Relaxed structures: amorphous SiO2/HfO2 with an oxide layer of 75% Cs and 25% Al

Each slab has the added oxide between SiO2 below and HfO2 above. Learned potentials melted, quenched and relaxed it. DFT then relaxed only its middle, for up to 12 steps.

A slab (Al2Cs6Hf24O102Si24), relaxed in r2SCAN:
158
Lattice="10.5 0 0 0 10.5 0 0 0 30" pbc="T T F"
O 2.996 5.014 5.065
O 5.246 6.572 5.405
O 5.366 3.873 5.466
Si 4.455 5.193 5.768
O 0.257 4.085 6.029
O 7.318 8.254 6
Si 1.819 4.564 6.132
O 7.016 1.911 6.204
O 10.146 8.079 6.354
Si 5.887 7.631 6.49
O 3.101 0.407 6.586
Si 5.922 2.995 6.726
O 2.465 3.141 6.653
O 4.772 8.794 6.743
O 1.563 6.036 6.796
Si 8.675 8.676 6.838
O 8.685 10.321 6.887
Si 8.118 1.306 7.238
Si 0.922 7.451 7.235
O 2.119 8.527 7.172
Si 3.167 1.871 7.334
O 9.255 2.443 7.349
Si 3.418 9.474 7.319
O 4.248 5.209 7.425
O 4.739 2.2 7.482
Si 10.026 3.853 7.482
O 6.521 4.073 7.817
O 9.201 5.213 7.883
O 6.17 6.789 7.863
Si 5.619 5.339 8.336
O 8.483 7.932 8.263
O 0.644 3.569 8.636
O 7.323 1.287 8.653
O 0.328 7.123 8.728
O 2.486 1.594 8.789
Si 9.276 6.598 8.782
O 3.622 9.763 8.921
Si 1.618 2.678 9.648
O 5.335 5.497 9.875
Si 7.044 0.479 10.019
O 5.746 10.068 9.981
O 8.733 6.317 10.286
O 2.56 3.807 10.381
O 8.307 9.99 10.357
Si 4.155 9.736 10.494
O 0.96 1.698 10.783
O 4.298 8.031 10.847
Si 5.002 6.588 11.038
O 2.499 9.899 11.048
O 7.095 1.664 11.134
Si 1.331 0.33 11.637
Cs 1.124 6.836 11.597
Si 8.046 6.678 11.744
O 6.436 6.85 11.74
O 0.052 9.812 11.669
Si 3.286 4.082 11.829
Si 8.955 9.668 11.795
O 4.545 0.206 11.949
O 3.984 5.61 11.88
O 4.364 2.904 12.116
O 8.691 8.108 12.22
Si 7.601 1.645 12.675
O 8.41 5.524 12.769
O 8.368 0.205 12.902
Si 4.713 1.494 12.893
O 8.568 2.874 13.012
O 2.196 4.203 12.957
O 1.561 0.731 13.191
O 6.216 1.659 13.534
Si 8.746 4.288 13.871
Cs 3.504 8.534 13.889
O 3.811 1.381 14.247
O 10.286 4.577 14.205
Al 1.429 4.192 14.522
Si 2.21 1.206 14.623
Cs 5.186 5.108 14.692
O 7.791 4.326 15.115
O 1.603 2.577 15.152
O 2.247 5.342 15.552
O 5.673 7.957 15.578
O 2.059 0.06 15.738
Cs 8.519 7.159 15.912
O 2.628 8.06 16.812
Cs 5.783 2.215 17.015
Hf 4.802 8.001 17.228
Hf 2.166 6.088 17.333
Al 2.414 9.812 17.294
Cs 9.979 2.598 17.359
O 4.444 6.019 17.465
O 0.284 5.585 17.581
O 4.129 9.976 17.746
O 1.444 10.48 18.642
O 6.154 8.297 18.743
O 2.709 4.683 18.866
O 8.878 0.379 18.993
O 8.565 4.606 18.985
O 0.903 7.731 19.017
O 8.83 7.778 19.043
Hf 9.905 6.063 19.32
O 3.693 7.663 19.39
O 5.943 0.897 19.507
O 5.718 3.946 19.499
Hf 4.584 5.572 19.472
Hf 10.115 9.393 19.456
Hf 4.925 9.707 19.693
O 0.802 2.451 20.323
Hf 7.596 0.653 20.544
Hf 7.38 4.346 20.528
O 6.156 6.18 20.6
Hf 2.13 7.664 20.624
Hf 7.354 7.774 20.554
Hf 1.903 0.818 20.669
Hf 1.973 4.03 20.666
O 0.861 5.787 20.686
O 8.209 2.507 21.03
O 0.881 9.505 20.995
O 3.389 9.697 21.011
O 3.249 2.39 21.069
O 3.378 5.819 21.134
O 8.643 6.066 21.103
O 6.284 9.407 21.089
O 8.779 9.411 21.082
O 2.189 0.734 22.75
O 7.44 0.734 22.739
O 2.19 4.212 22.748
O 7.441 4.211 22.74
O 2.203 7.722 22.745
O 7.454 7.722 22.735
O 4.718 0.724 22.945
O 9.97 0.724 22.945
O 4.719 4.218 22.944
O 9.971 4.218 22.946
O 4.729 7.722 22.933
O 9.981 7.721 22.936
Hf 3.602 2.471 23.236
Hf 8.854 2.47 23.229
Hf 3.614 5.97 23.227
Hf 8.867 5.969 23.222
Hf 3.614 9.472 23.229
Hf 8.866 9.471 23.221
Hf 0.944 0.722 24.336
Hf 6.197 0.723 24.328
Hf 0.946 4.217 24.335
Hf 6.197 4.217 24.328
Hf 0.952 7.72 24.329
Hf 6.204 7.72 24.32
O 2.24 2.473 24.717
O 7.491 2.472 24.708
O 2.248 5.97 24.699
O 5.059 5.975 24.749
O 7.498 5.969 24.691
O 2.248 9.473 24.701
O 7.499 9.474 24.689
O 5.049 2.472 24.757
O 10.296 2.47 24.759
O 10.307 5.974 24.753
O 5.06 9.469 24.75
O 10.306 9.467 24.752

A slab (Al2Cs6Hf24O102Si24), relaxed in r2SCAN:
158
Lattice="10.5 0 0 0 10.5 0 0 0 30" pbc="T T F"
O 10.183 8.895 5.201
O 0.717 1.18 5.424
O 10.373 3.712 5.55
O 9.416 6.224 5.472
O 7.665 4.291 5.821
O 4.187 0.811 5.918
Si 0.645 10.102 5.896
O 5.076 3.48 5.964
Si 9.2 7.764 5.967
O 7.568 8.087 6.02
O 2.51 2.918 6.1
Si 9.216 4.729 6.125
O 2.205 9.547 6.051
Si 0.905 2.618 6.226
O 4.89 8.663 6.374
Si 3.995 2.358 6.492
O 5.842 6.102 6.531
Si 6.223 4.49 6.569
Si 3.746 9.859 6.592
Si 6.169 7.696 6.829
O 10.27 10.38 7.229
O 9.73 7.758 7.501
O 0.59 2.769 7.846
O 9.373 4.705 7.756
Cs 2.702 6.54 7.827
O 4.166 2.169 8.113
O 6.368 3.982 8.097
Si 9.988 9.17 8.243
O 3.679 10.112 8.212
O 6.127 0.39 8.394
O 6.428 7.874 8.453
Si 10.389 3.931 8.768
Si 4.596 0.791 8.875
O 0.977 9.071 8.863
O 8.571 9.499 8.92
Si 7 9.659 9.016
O 0.933 5.008 9.389
O 5.259 5.738 9.518
Si 6.138 4.341 9.643
O 9.608 3.181 9.937
Si 5.713 7.181 10.074
O 7.535 4.717 10.301
O 9.47 6.46 10.347
O 4.375 0.942 10.427
O 6.457 9.435 10.448
O 5.429 3.22 10.467
O 1.503 7.209 10.507
O 4.4 7.902 10.535
Si 1.235 8.827 10.564
Si 0.504 5.971 10.661
Si 8.149 5.944 11.129
O 6.962 7.06 11.06
O 1.184 2.005 11.175
O 9.205 0.941 11.327
Si 10.163 2.282 11.256
O 10.323 9.122 11.265
O 2.55 9.406 11.29
Si 5.036 2.024 11.539
O 6.424 1.18 11.897
Si 3.807 8.552 12.006
Si 6.487 10.077 11.974
O 0.552 5.284 12.089
Si 9.487 10.152 12.306
O 5.086 9.501 12.54
O 7.903 9.567 12.543
O 9.638 3.157 12.586
O 8.488 5.548 12.631
O 4.321 2.538 12.801
Si 9.85 4.686 13.063
O 3.458 7.548 13.13
O 10.166 10.32 13.695
Cs 1.868 1.876 14.023
Cs 5.083 5.028 14.321
O 10.161 4.957 14.566
Cs 7.674 1.152 15.01
O 7.853 3.751 15.886
Al 9.468 4.39 16.1
Cs 3.462 8.986 16.122
Cs 10.031 8.441 16.229
O 0.133 3.078 16.413
O 1.708 0.931 17.168
O 9.412 5.755 17.174
O 9.471 0.862 17.341
Si 0.334 1.778 17.301
Al 6.803 3.686 17.277
O 5.742 5.112 17.292
O 5.968 2.108 17.458
O 7.8 4.105 18.728
O 3.911 10.105 18.782
O 3.873 7.297 18.935
O 0.418 2.112 18.969
O 0.483 7.255 19.026
Hf 5.462 1.028 19.084
O 3.746 2.116 19.111
O 0.536 4.731 19.116
O 3.69 4.79 19.092
Hf 9.204 5.763 19.131
Hf 5.463 5.877 19.057
O 7.366 6.93 19.061
O 0.489 10.028 19.187
Hf 2.219 0.673 19.311
Hf 9.287 0.707 19.4
O 7.452 1.459 19.433
Hf 2.104 5.931 19.549
O 5.945 9.614 20.109
Hf 4.054 8.653 20.429
O 8.901 9.536 20.382
O 5.774 4.429 20.477
Hf 7.47 3.202 20.552
Hf 3.882 3.411 20.616
Hf 7.376 8.229 20.611
Hf 0.426 8.537 20.55
Hf 0.436 3.397 20.654
O 2.325 9.681 20.741
O 9.127 4.425 20.801
O 2.079 1.938 21.017
O 5.54 1.957 20.987
O 2.144 4.524 21.046
O 9.216 7.132 21.009
O 5.567 7.194 21.033
O 9.341 1.908 21.056
O 2.156 7.222 21.064
O 0.417 3.096 22.707
O 3.911 3.094 22.705
O 7.411 3.092 22.705
O 0.422 8.346 22.704
O 3.91 8.344 22.703
O 7.414 8.341 22.701
O 0.413 0.567 22.904
O 3.912 0.567 22.905
O 7.411 0.564 22.899
O 0.411 5.817 22.898
O 3.908 5.816 22.902
O 7.41 5.814 22.898
Hf 2.162 1.682 23.191
Hf 5.661 1.68 23.19
Hf 9.161 1.679 23.19
Hf 2.16 6.933 23.188
Hf 5.659 6.929 23.184
Hf 9.16 6.929 23.186
Hf 0.411 4.346 24.291
Hf 3.907 4.344 24.29
Hf 7.408 4.343 24.29
Hf 0.414 9.595 24.292
Hf 3.912 9.593 24.29
Hf 7.411 9.59 24.288
O 2.163 0.242 24.72
O 5.663 0.237 24.715
O 9.16 0.239 24.716
O 5.659 3.047 24.663
O 9.157 3.047 24.661
O 2.161 3.052 24.663
O 2.157 5.494 24.717
O 5.66 5.488 24.711
O 9.159 5.49 24.713
O 2.161 8.3 24.664
O 5.662 8.295 24.657
O 9.162 8.297 24.657

A slab (Al2Cs6Hf24O102Si24), relaxed in r2SCAN:
158
Lattice="10.5 0 0 0 10.5 0 0 0 30" pbc="T T F"
O 1.71 0.561 5.328
O 2.025 3.406 5.455
O 2.77 6.049 5.717
O 9.518 6.581 5.707
O 8.828 3.955 5.766
O 4.935 7.755 5.831
O 2.35 8.626 5.835
O 10.242 9.147 5.801
Si 1.447 2 6.048
O 10.325 1.927 6.171
Si 1.227 9.735 6.171
O 7.623 1.511 6.276
Si 3.375 7.465 6.286
Si 2.111 4.739 6.431
O 7.717 8.217 6.382
Si 8.882 2.516 6.543
Si 9.323 7.994 6.49
Si 9.522 5.212 6.55
Si 6.15 8.318 6.802
O 0.576 4.932 6.93
O 5.924 9.937 6.894
Si 6.875 0.625 7.442
O 2.175 1.933 7.506
O 3.033 4.495 7.727
O 1.116 10.161 7.76
O 8.635 5.38 7.918
O 3.365 7.484 7.911
O 9.944 7.774 7.996
O 8.842 2.826 8.141
O 5.944 7.46 8.182
O 8.086 10.448 8.287
O 5.98 1.523 8.435
Si 1.67 0.915 8.658
Si 8.258 4.146 8.893
Si 4.543 7.228 9.001
O 6.67 3.954 9.116
Si 3.322 4.427 9.296
O 4.233 3.136 9.522
Si 10.34 8.094 9.533
O 2.846 0.364 9.627
O 0.762 1.847 9.611
Si 5.766 2.66 9.589
O 4.174 5.782 9.671
O 9.877 9.606 9.926
Si 8.517 10.478 9.889
O 1.407 8.056 10.061
O 4.652 8.334 10.145
O 1.981 4.186 10.222
O 8.868 4.089 10.373
O 9.604 6.987 10.444
O 8.748 1.445 10.518
Si 1.322 2.802 10.812
O 7.445 9.725 10.849
O 6.036 2.267 11.125
Si 2.828 0.499 11.258
Si 8.988 2.808 11.386
Cs 6.617 5.841 11.444
O 2.504 2.033 11.628
Si 1.688 8.423 11.64
Si 4.529 8.79 11.686
O 0.067 2.888 11.829
O 1.64 10.043 11.832
O 4.229 10.389 11.798
Si 9.694 6.899 12.104
O 3.182 7.986 12.178
Si 7.421 9.088 12.365
O 0.577 7.722 12.548
O 8.423 7.829 12.522
O 5.887 8.462 12.452
O 7.991 2.814 12.649
O 9.65 5.468 12.693
Si 6.283 2.739 12.756
O 5.659 4.136 13.161
Cs 1.94 4.965 13.586
O 7.766 10.073 13.571
O 5.818 1.615 13.834
Cs 10.142 1.034 14.412
O 2.972 1.168 14.518
Al 4.661 0.679 14.679
O 5.368 9.632 15.051
Al 7.112 9.604 15.161
Cs 8.747 5.215 15.369
O 7.436 7.938 15.671
O 1.326 3.29 15.908
O 1.004 5.985 16.014
Cs 2.59 8.307 15.988
Cs 5.035 4.371 16.304
Hf 2.418 1.718 16.418
O 8.047 10.488 16.403
O 4.311 0.906 16.792
O 1.281 0.308 17.138
Hf 1.232 4.761 17.406
Hf 7.494 7.925 17.587
O 2.813 3.016 17.99
O 9.836 4.444 18.035
O 6.351 6.373 17.977
O 9.285 7.346 17.997
O 6.392 1.76 18.196
Hf 8.05 0.61 18.301
O 2.608 6.083 18.317
O 9.74 1.771 18.431
Hf 4.833 0.106 18.522
O 6.57 9.554 18.498
O 3.646 9.099 18.777
Hf 0.591 0.212 18.987
O 9.257 9.759 19.256
O 1.13 8.861 19.408
Hf 9.607 3.395 19.658
Hf 2.751 7.483 19.685
O 4.827 4.137 19.834
O 7.596 4.186 19.752
Hf 9.869 7.798 19.839
O 1.047 3.987 19.917
Hf 6.266 5.827 19.854
Hf 6.254 2.682 19.953
Hf 2.807 3.171 19.957
O 4.482 1.413 20.153
O 1.416 1.414 20.301
O 7.976 1.595 20.329
O 0.935 6.651 20.41
O 4.554 6.752 20.392
O 7.999 6.813 20.351
O 2.784 2.739 22.006
O 6.285 2.747 22.011
O 9.778 2.743 22
O 2.793 7.988 22.001
O 6.3 7.995 22.005
O 9.783 7.989 21.996
O 2.792 0.212 22.193
O 6.29 0.216 22.2
O 9.786 0.216 22.19
O 2.79 5.46 22.202
O 6.289 5.467 22.208
O 9.788 5.461 22.198
Hf 1.037 1.328 22.479
Hf 4.54 1.331 22.491
Hf 8.037 1.335 22.485
Hf 1.039 6.574 22.483
Hf 4.54 6.579 22.49
Hf 8.042 6.582 22.487
Hf 2.785 3.99 23.593
Hf 6.287 3.997 23.598
Hf 9.785 3.991 23.589
Hf 2.791 9.242 23.584
Hf 6.295 9.244 23.59
Hf 9.79 9.243 23.58
O 1.039 7.946 23.949
O 1.03 2.694 23.954
O 4.532 2.697 23.967
O 8.038 2.701 23.963
O 1.036 5.137 24.017
O 4.534 5.14 24.022
O 8.039 5.145 24.018
O 4.545 7.947 23.96
O 8.049 7.951 23.962
O 1.04 10.388 24.004
O 4.54 10.388 24.014
O 8.042 10.394 24.012

A slab (Al2Cs6Hf24O102Si24), relaxed in r2SCAN:
158
Lattice="10.5 0 0 0 10.5 0 0 0 30" pbc="T T F"
O 8.546 9.016 5.221
O 9.991 1.163 5.418
O 8.214 6.169 5.451
O 1.482 3.083 5.846
O 9.409 3.753 5.864
O 6.736 4.058 6.047
Si 7.879 7.685 5.985
Si 9.007 10.452 5.973
O 2.165 5.665 6.13
O 6.249 7.796 6.14
O 7.59 0.715 6.189
Si 10.462 2.546 6.207
Si 8.198 4.75 6.294
O 3.49 7.952 6.434
O 4.088 3.887 6.467
Si 2.477 4.132 6.615
O 5.176 10.099 6.656
Si 4.969 8.501 6.878
Si 2.273 7.023 7.028
Si 5.566 3.624 7.095
O 0.841 7.789 7.077
Si 6.334 0.602 7.208
O 9.816 9.944 7.298
O 5.664 2.043 7.408
O 8.616 7.689 7.422
O 10.492 2.224 7.79
Si 10.016 8.405 7.799
O 8.33 4.993 7.911
O 2.137 4.033 8.199
O 5.89 4.426 8.494
O 4.992 8.235 8.467
O 6.987 0.029 8.573
O 8.093 2.456 8.644
O 2.608 6.528 8.553
Si 9.681 2.444 9.151
Si 7.31 4.896 9.175
O 10.474 8.462 9.343
Si 2.453 5.106 9.366
Si 7.78 1.085 9.517
O 7.102 6.405 9.79
O 9.389 0.968 9.916
Si 4.632 8.811 9.913
O 4.023 10.344 10.001
O 10.101 3.623 10.144
O 3.634 4.284 10.136
O 1.351 5.392 10.48
O 7.451 4.035 10.569
O 3.503 7.881 10.598
O 1.343 10.403 10.672
O 6.912 1.381 10.811
O 5.94 8.544 10.839
Si 0.388 9.045 10.779
Si 2.889 0.314 11.107
Si 6.488 7.017 11.155
Si 0.07 4.799 11.294
O 2.976 1.915 11.435
O 9.636 6.168 11.423
Si 3.785 3.405 11.483
Si 6.899 2.866 11.591
O 9.478 8.956 11.606
O 5.296 3.007 11.768
O 5.351 6.065 11.788
O 1.263 8.064 11.761
Si 2.844 8.156 12.047
O 7.553 7.32 12.33
Si 9.174 7.455 12.296
O 3.178 9.77 12.383
O 0.28 4.173 12.707
O 3.413 4.439 12.691
O 7.656 2.693 12.948
Si 4.388 5.744 13.081
O 3.367 7.099 13.137
Cs 10.363 1.461 13.187
Cs 6.515 10.211 13.37
O 9.64 7.547 13.817
O 5.105 5.51 14.446
Cs 8.46 4.563 14.747
Cs 1.685 5.281 15.194
Al 9.521 8.382 15.336
O 10.12 10.055 15.66
O 7.883 8.93 15.837
Cs 5.086 2.712 16.113
O 1.654 1.681 16.278
O 0.012 7.386 16.348
Al 0.887 0.196 16.66
O 8.147 1.779 16.714
Cs 6.002 6.765 16.749
Hf 8.462 10.37 17.139
O 1.914 9.39 17.203
O 3.065 3.893 17.769
Hf 1.563 2.703 18.005
O 10.263 3.55 17.997
O 10.225 0.597 18.106
Hf 0.586 7.928 18.154
O 9.132 8.43 18.415
O 4.752 0.631 18.479
O 4.133 8.14 18.494
Hf 8.537 2.408 18.719
O 7.595 0.507 18.841
O 5.422 4.479 18.821
O 0.85 6.145 18.831
Hf 3.182 9.907 18.813
O 2.035 1.159 19.219
O 8.318 4.406 19.207
Hf 3.57 4.253 19.733
O 1.361 9.209 19.706
Hf 10.373 4.72 19.808
O 1.622 3.752 19.92
O 6.754 6.625 19.978
Hf 5.911 0.709 20.066
O 6.959 2.497 20.142
Hf 0.36 0.44 20.203
Hf 5.077 7.803 20.179
Hf 8.308 8.01 20.183
O 6.633 9.181 20.193
Hf 6.623 4.518 20.285
O 9.768 2.293 20.374
O 4.298 2.682 20.651
O 4.104 6.039 20.654
O 9.343 6.284 20.703
O 4.165 9.682 20.651
O 9.375 9.673 20.734
O 0.277 0.867 22.297
O 5.525 0.865 22.288
O 0.274 4.37 22.297
O 5.524 4.369 22.29
O 0.276 7.866 22.296
O 5.526 7.867 22.288
O 2.997 0.872 22.488
O 8.249 0.874 22.488
O 2.996 4.372 22.485
O 8.248 4.373 22.488
O 2.998 7.871 22.487
O 8.25 7.873 22.49
Hf 4.111 2.623 22.773
Hf 9.363 2.623 22.78
Hf 4.112 6.122 22.773
Hf 9.364 6.122 22.782
Hf 4.113 9.621 22.773
Hf 9.365 9.623 22.781
Hf 1.529 0.871 23.88
Hf 6.776 0.871 23.873
Hf 1.529 4.371 23.879
Hf 6.777 4.371 23.874
Hf 1.529 7.871 23.879
Hf 6.777 7.872 23.875
O 5.482 2.62 24.244
O 5.484 6.123 24.245
O 5.483 9.619 24.246
O 0.233 2.623 24.253
O 2.675 2.623 24.301
O 7.923 2.622 24.301
O 0.234 6.123 24.255
O 2.676 6.121 24.3
O 7.923 6.121 24.302
O 0.235 9.619 24.254
O 2.675 9.623 24.3
O 7.923 9.624 24.301

A slab (Al2Cs6Hf24O102Si24), relaxed in r2SCAN:
158
Lattice="10.5 0 0 0 10.5 0 0 0 30" pbc="T T F"
O 1.194 2.421 5.17
O 9.444 0.815 5.529
O 3.773 2.955 5.595
O 1.853 4.984 5.552
O 1.628 7.661 5.647
O 5.391 8.342 5.803
O 7.312 9.922 5.828
O 5.031 0.62 5.944
Si 2.246 3.444 5.887
O 3.962 6.274 5.874
O 1.341 10.381 5.948
Si 0.433 1.247 5.991
O 9.752 8.802 6.118
Si 2.404 6.354 6.242
O 6.418 5.698 6.375
Si 0.856 8.887 6.386
Si 5.823 9.786 6.417
Si 8.786 10.09 6.381
Si 4.861 2.137 6.502
O 6.269 3.005 6.514
Si 5.295 6.881 6.517
Si 6.443 4.4 7.367
O 0.125 1.775 7.495
O 2.088 3.343 7.486
O 2.34 6.485 7.871
O 1.108 8.76 7.983
O 5.719 9.681 8.046
O 8.699 10.322 7.996
O 4.353 1.982 8.053
O 5.27 7.155 8.119
O 5.158 4.375 8.362
O 7.704 4.504 8.398
Si 0.986 2.712 8.475
Si 1.553 7.498 8.885
Si 7.434 0.177 8.958
Si 5.941 8.342 8.975
Si 4.287 3.207 9.122
O 0.121 3.906 9.122
O 7.099 1.639 9.245
O 0.25 6.623 9.334
O 7.276 7.068 9.364
O 1.695 1.771 9.588
O 3.048 4.167 9.681
Si 7.526 5.527 9.701
O 7.161 9.399 9.845
Si 0.003 5.212 10.055
O 2.21 8.142 10.192
O 4.989 8.367 10.322
O 4.296 2.183 10.439
O 8.95 5.287 10.572
O 6.341 4.966 10.707
Si 2.779 1.62 10.81
Si 2.603 4.306 11.241
O 2.763 0.112 11.299
O 1.132 5.056 11.257
Si 2.203 9.05 11.594
Cs 8.04 2.288 11.833
O 2.323 2.809 11.892
Cs 8.772 8.201 11.89
Si 4.98 8.306 11.936
O 3.846 5.037 11.961
Si 5.459 5.308 12.036
O 5.642 6.872 12.415
O 3.452 8.396 12.43
O 0.851 9.081 12.371
O 5.819 9.475 12.713
O 6.105 4.293 13.124
Cs 10.292 4.862 14.097
O 7.255 0.543 14.247
Si 6.329 9.706 14.265
O 7.229 8.421 14.632
O 9.202 2.317 14.742
Si 6.168 4.311 14.774
O 2.09 6.295 14.862
Cs 3.256 2.033 15.09
O 7.192 5.507 15.162
Si 7.885 1.666 15.308
O 6.672 2.857 15.317
O 4.681 4.598 15.283
Cs 0.417 8.901 15.326
O 5.093 9.946 15.313
Al 6.858 7.131 15.744
Hf 3.42 5.986 16.086
O 5.136 7.314 16.165
O 8.046 0.968 16.773
Hf 4.375 9.077 16.973
O 7.91 7.417 17.114
O 2.657 4.566 17.273
O 2.858 7.718 17.332
O 3.033 0.043 17.415
Cs 8.39 4.205 17.52
Al 7.952 0.81 18.514
O 5.622 9.102 18.549
O 6.702 1.982 18.881
O 0.817 5.905 18.923
O 6.3 6.003 18.886
Hf 7.296 7.762 18.902
O 0.748 9.356 18.852
O 1.519 2.41 19.101
Hf 2.28 0.439 19.205
Hf 2.375 4.353 19.158
Hf 1.993 7.614 19.188
O 8.171 9.647 19.21
O 9.386 1.165 19.537
O 4.2 3.83 19.765
O 3.307 6.208 19.828
O 3.151 9.101 19.969
O 4.006 0.954 20.057
O 8.935 7.417 20.105
O 9.262 4.081 20.221
Hf 9.939 9.485 20.317
Hf 5.53 2.356 20.354
Hf 5.189 5.666 20.411
Hf 10.465 2.503 20.5
Hf 10.123 5.835 20.545
Hf 5.029 9.569 20.51
O 6.007 7.717 20.878
O 0.928 0.533 20.954
O 6.356 4.121 21.047
O 1.189 4.237 20.991
O 0.862 7.678 20.959
O 6.32 0.531 21.051
O 5.051 2.387 22.616
O 10.301 2.388 22.615
O 5.05 5.89 22.615
O 10.3 5.89 22.613
O 5.05 9.387 22.614
O 10.3 9.39 22.613
O 2.329 2.381 22.811
O 7.578 2.382 22.811
O 2.328 5.88 22.81
O 7.579 5.88 22.813
O 2.328 9.381 22.81
O 7.578 9.381 22.81
Hf 1.215 0.631 23.099
Hf 6.465 0.631 23.098
Hf 1.216 4.131 23.099
Hf 6.466 4.133 23.1
Hf 1.216 7.631 23.097
Hf 6.466 7.631 23.099
Hf 3.801 2.38 24.201
Hf 9.052 2.382 24.2
Hf 3.801 5.88 24.2
Hf 9.052 5.881 24.199
Hf 3.802 9.38 24.198
Hf 9.052 9.381 24.199
O 2.656 0.63 24.625
O 5.097 0.633 24.571
O 7.906 0.631 24.623
O 10.347 0.636 24.572
O 2.655 4.13 24.625
O 5.096 4.135 24.571
O 7.906 4.131 24.627
O 10.347 4.136 24.569
O 2.656 7.63 24.623
O 5.097 7.636 24.572
O 7.907 7.631 24.624
O 10.347 7.636 24.57

A slab (Al2Cs6Hf24O102Si24), relaxed in r2SCAN:
158
Lattice="10.5 0 0 0 10.5 0 0 0 30" pbc="T T F"
O 4.05 3.231 5.233
O 6.595 4.036 5.306
O 1.349 4.02 5.486
O 7.47 6.649 5.496
O 6.12 1.372 5.643
O 3.249 5.728 5.716
O 5.039 7.69 5.651
Si 5.555 2.891 5.818
O 9.084 4.483 5.904
O 6.96 9.418 5.853
Si 2.902 4.169 5.966
Si 7.578 5.099 6.07
Si 6.583 7.89 6.133
O 8.576 0.774 6.324
Si 0.034 3.964 6.47
Si 3.808 7.034 6.48
Si 7.029 0.372 6.579
O 2.605 8.134 6.59
O 0.534 10.145 6.822
O 0.008 2.388 6.858
Si 9.966 0.881 7.134
O 5.448 2.96 7.424
Si 1.488 8.949 7.476
O 2.979 3.756 7.557
O 6.995 5.216 7.605
O 0.316 5.029 7.662
O 6.71 7.757 7.757
O 4.504 6.445 7.854
O 0.514 7.755 8.032
O 6.599 0.377 8.203
Si 6.077 6.374 8.324
Si 4.164 3.02 8.381
O 2.411 9.719 8.561
O 9.461 0.794 8.664
Si 0.559 6.25 8.672
O 3.743 1.508 8.79
O 1.291 1.629 9.219
Si 2.549 0.622 9.357
O 9.7 6.103 9.608
O 4.363 3.923 9.714
O 1.806 6.203 9.719
Si 6.98 0.165 9.823
Si 10.305 1.556 9.823
O 9.592 3.015 9.791
O 6.035 6.115 9.879
O 6.819 3.727 10.017
O 8.036 9.451 10.197
Si 5.595 4.664 10.454
O 5.594 10.064 10.54
O 7.602 1.527 10.631
Si 8.185 3.155 10.571
O 2.72 0.268 10.899
Si 9.382 5.908 11.187
O 10.374 0.971 11.299
Si 1.792 6.633 11.312
O 2.04 8.241 11.441
O 8.673 4.446 11.562
O 8.398 7.135 11.624
Si 8.226 8.753 11.668
O 4.985 7.516 11.766
O 0.347 6.129 11.916
Si 5.364 9.078 11.862
O 5.32 4.883 12.016
O 2.962 5.889 12.121
Si 2.553 9.661 12.062
O 9.508 9.341 12.439
O 6.863 9.133 12.531
Si 4.504 6.206 12.635
O 4.069 9.66 12.689
Si 10.342 0.231 12.778
O 1.412 10.217 13.059
Cs 2.362 3.16 13.914
O 9.81 1.093 13.955
Cs 6.482 1.867 14.036
O 4.611 6.291 14.167
Cs 8.002 8.641 15.291
O 4.608 3.999 15.782
O 4.703 0.987 16.106
O 5.139 8.142 16.23
Hf 4.705 6.068 16.301
Cs 0.132 5.235 16.557
O 7.824 6.312 16.555
Cs 0.834 0.098 16.693
Al 4.23 2.583 16.786
O 2.456 2.569 17.061
O 2.923 6.4 17.05
O 7.01 0.004 17.34
Hf 5.142 9.812 17.291
Cs 7.549 2.933 17.38
O 5.629 5.539 18.049
Hf 7.495 6.5 18.444
O 4.735 2.914 18.476
O 9.303 0.925 18.637
O 4.038 0.528 18.711
O 9.087 8.191 18.701
O 6.514 8.377 18.686
O 8.763 4.953 18.809
O 3.946 8.504 18.775
Hf 7.974 9.902 19.022
Hf 2.605 2.76 19.062
Hf 2.661 6.744 19.057
O 3.124 4.767 19.284
O 0.703 3.267 19.493
O 1.572 8.668 19.525
O 0.78 6.252 19.594
Al 2.848 9.939 19.552
O 1.684 0.872 19.677
Hf 5.107 4.616 20.053
Hf 5.238 1.418 20.345
Hf 10.295 1.401 20.275
Hf 9.973 4.721 20.309
O 6.286 6.346 20.333
Hf 10.306 8.046 20.317
O 6.495 10.284 20.335
O 6.331 3.064 20.379
Hf 5.307 8.179 20.379
O 9.373 9.943 20.748
O 3.729 2.792 20.842
O 3.794 6.743 20.758
O 9.132 2.94 20.885
O 9.104 6.531 20.906
O 3.903 9.92 20.945
O 5.062 1.235 22.485
O 10.311 1.236 22.479
O 5.06 4.731 22.486
O 10.309 4.733 22.481
O 5.057 8.23 22.48
O 10.307 8.231 22.474
O 2.532 1.234 22.679
O 7.779 1.231 22.676
O 2.529 4.732 22.68
O 7.779 4.73 22.679
O 2.526 8.232 22.669
O 7.777 8.231 22.668
Hf 3.646 2.984 22.97
Hf 8.895 2.981 22.963
Hf 3.643 6.484 22.964
Hf 8.893 6.482 22.958
Hf 3.643 9.981 22.961
Hf 8.893 9.981 22.956
Hf 1.057 1.231 24.067
Hf 6.308 1.229 24.07
Hf 1.054 4.732 24.069
Hf 6.307 4.73 24.071
Hf 1.054 8.232 24.061
Hf 6.306 8.229 24.064
O 5.009 2.985 24.45
O 10.258 2.984 24.441
O 5.007 6.485 24.441
O 10.256 6.487 24.437
O 5.009 9.98 24.436
O 10.258 9.983 24.431
O 2.2 2.982 24.494
O 7.452 2.978 24.49
O 2.199 6.485 24.488
O 7.451 6.482 24.485
O 2.201 9.979 24.486
O 7.453 9.977 24.486
